Relaxed crystal structures

CaPdHg2 (Fm-3m), relaxed in r2SCAN:
{"group": "Fm-3m", "cell": {"a": 6.979}, "sites": [["Ca", "4a", 0, 0, 0], ["Pd", "4b", 0.5, 0.5, 0.5], ["Hg", "8c", 0.25, 0.25, 0.25]]}

Ba2SrCa (Fm-3m), relaxed in r2SCAN:
{"group": "Fm-3m", "cell": {"a": 9.728}, "sites": [["Ca", "4a", 0, 0, 0], ["Sr", "4b", 0.5, 0.5, 0.5], ["Ba", "8c", 0.25, 0.25, 0.25]]}

BaSr2Ca (P4/mmm), relaxed in r2SCAN:
{"group": "P4/mmm", "cell": {"a": 6.078, "c": 6.008}, "sites": [["Ca", "1a", 0, 0, 0], ["Ba", "1c", 0.5, 0.5, 0], ["Sr", "2e", 0, 0.5, 0.5]]}

RaSr2Ca (P4/mmm), relaxed in PBEsol:
{"group": "P4/mmm", "cell": {"a": 5.932, "c": 5.966}, "sites": [["Ca", "1a", 0, 0, 0], ["Ra", "1c", 0.5, 0.5, 0], ["Sr", "2e", 0, 0.5, 0.5]]}

RaSr2Ca (R-3m), relaxed in PBEsol:
{"group": "R-3m", "cell": {"a": 4.199, "c": 40.859}, "sites": [["Ca", "3a", 0, 0, 0], ["Ra", "3b", 0, 0, 0.5], ["Sr", "6c", 0, 0, 0.2547]]}

Ra2SrCa (P4/mmm), relaxed in PBEsol:
{"group": "P4/mmm", "cell": {"a": 6.078, "c": 6.049}, "sites": [["Ca", "1a", 0, 0, 0], ["Sr", "1c", 0.5, 0.5, 0], ["Ra", "2e", 0, 0.5, 0.5]]}

RaSr2Ca (P4/mmm), relaxed in r2SCAN:
{"group": "P4/mmm", "cell": {"a": 6.122, "c": 6.097}, "sites": [["Ca", "1a", 0, 0, 0], ["Ra", "1c", 0.5, 0.5, 0], ["Sr", "2e", 0, 0.5, 0.5]]}

RaSr2Ca (Fm-3m), relaxed in r2SCAN:
{"group": "Fm-3m", "cell": {"a": 9.61}, "sites": [["Ra", "4a", 0, 0, 0], ["Sr", "8c", 0.25, 0.25, 0.25], ["Ca", "4b", 0.5, 0.5, 0.5]]}

Ra2SrCa (F-43m), relaxed in PBEsol:
{"group": "F-43m", "cell": {"a": 9.55}, "sites": [["Ra", "4a", 0, 0, 0], ["Ca", "4b", 0.5, 0.5, 0.5], ["Ra", "4c", 0.25, 0.25, 0.25], ["Sr", "4d", 0.75, 0.75, 0.75]]}

BaSr2Ca (Fm-3m), relaxed in r2SCAN:
{"group": "Fm-3m", "cell": {"a": 9.514}, "sites": [["Ba", "4a", 0, 0, 0], ["Ca", "4b", 0.5, 0.5, 0.5], ["Sr", "8c", 0.25, 0.25, 0.25]]}

BaSr2Ca (F-43m), relaxed in r2SCAN:
{"group": "F-43m", "cell": {"a": 9.556}, "sites": [["Sr", "4a", 0, 0, 0], ["Ca", "4b", 0.5, 0.5, 0.5], ["Ba", "4c", 0.25, 0.25, 0.25], ["Sr", "4d", 0.75, 0.75, 0.75]]}

BaSr2Ca (P4/mmm), relaxed in r2SCAN:
{"group": "P4/mmm", "cell": {"a": 4.898, "c": 9.142}, "sites": [["Ca", "1a", 0, 0, 0], ["Ba", "1b", 0, 0, 0.5], ["Sr", "2h", 0.5, 0.5, 0.2311]]}
